Relaxed structures: Pm-3m TmAu(100) on Fm-3m Ni(100)

1 cell of TmAu(100) on 2 of Ni(100), with [001] along [001]; the film is strained by −1.2% and −1.2% in the plane and +1.4% along its normal. The learned potential PET-MAD placed the film on the substrate, for up to three pairs of terminations. DFT then relaxed up to 6 Å on each side of the interface, with the rest of the substrate held and the rest of the film rigid, and the same atoms of each slab alone.

The interface (4 Au, 14 Ni and 4 Tm atoms), relaxed in r2SCAN+rVV10:
22
Lattice="2.4529 2.4529 0 -2.4529 2.4529 0 0 0 38.4" pbc="T T F"
Ni 0 0 6.594
Ni 0 2.453 6.594
Ni -1.226 1.226 8.329
Ni 1.226 1.226 8.329
Ni 0 0 10.063
Ni 0 2.453 10.063
Ni -1.226 1.226 11.798
Ni 1.226 1.226 11.798
Ni 0.001 0 13.544
Ni 0.001 2.453 13.544
Ni -1.226 1.227 15.299
Ni 1.228 1.227 15.265
Ni 0.002 0.002 17.007
Ni 0.001 2.454 17.007
Tm -1.217 3.687 19.117
Au -1.214 1.237 21.045
Tm -1.212 3.691 22.733
Au -1.212 1.24 24.534
Tm 1.241 1.24 26.313
Au -1.212 1.244 28.141
Tm 1.237 1.236 30
Au -1.219 1.238 31.651

The strained slab of Pm-3m TmAu(100) alone (4 Au and 4 Tm atoms), relaxed in r2SCAN+rVV10:
8
Lattice="2.4529 2.4529 0 -2.4529 2.4529 0 0 0 25.6" pbc="T T F"
Tm 1.241 1.247 6.719
Au -1.212 1.247 8.255
Tm 1.241 1.248 10.195
Au -1.212 1.248 11.973
Tm 1.241 1.248 13.752
Au -1.212 1.252 15.581
Tm 1.237 1.244 17.439
Au -1.219 1.246 19.091

The interface (4 Au, 14 Ni and 4 Tm atoms), relaxed in r2SCAN+rVV10:
22
Lattice="2.4529 2.4529 0 -2.4529 2.4529 0 0 0 38.4" pbc="T T F"
Ni 0 0 6.803
Ni 0 2.453 6.803
Ni -1.226 1.226 8.537
Ni 1.226 1.226 8.537
Ni 0 0 10.272
Ni 0 2.453 10.272
Ni -1.226 1.226 12.006
Ni 1.226 1.226 12.006
Ni -0.001 2.452 13.751
Ni 2.452 2.452 13.751
Ni 1.225 1.225 15.5
Ni 1.225 3.678 15.489
Ni -0.003 2.45 17.203
Ni 2.45 2.45 17.203
Au 1.222 3.674 19.174
Tm -1.232 3.673 20.647
Au 1.22 3.674 22.457
Tm -1.232 3.671 24.226
Au 1.22 3.671 26.005
Tm -1.231 3.669 27.853
Au 1.218 3.672 29.778
Tm -1.231 3.672 31.474

The strained slab of Pm-3m TmAu(100) alone (4 Au and 4 Tm atoms), relaxed in r2SCAN+rVV10:
8
Lattice="2.4529 2.4529 0 -2.4529 2.4529 0 0 0 25.6" pbc="T T F"
Au 1.225 3.672 6.67
Tm -1.228 3.672 8.213
Au 1.224 3.67 10.086
Tm -1.229 3.67 11.846
Au 1.224 3.67 13.625
Tm -1.227 3.668 15.473
Au 1.222 3.671 17.398
Tm -1.227 3.671 19.094
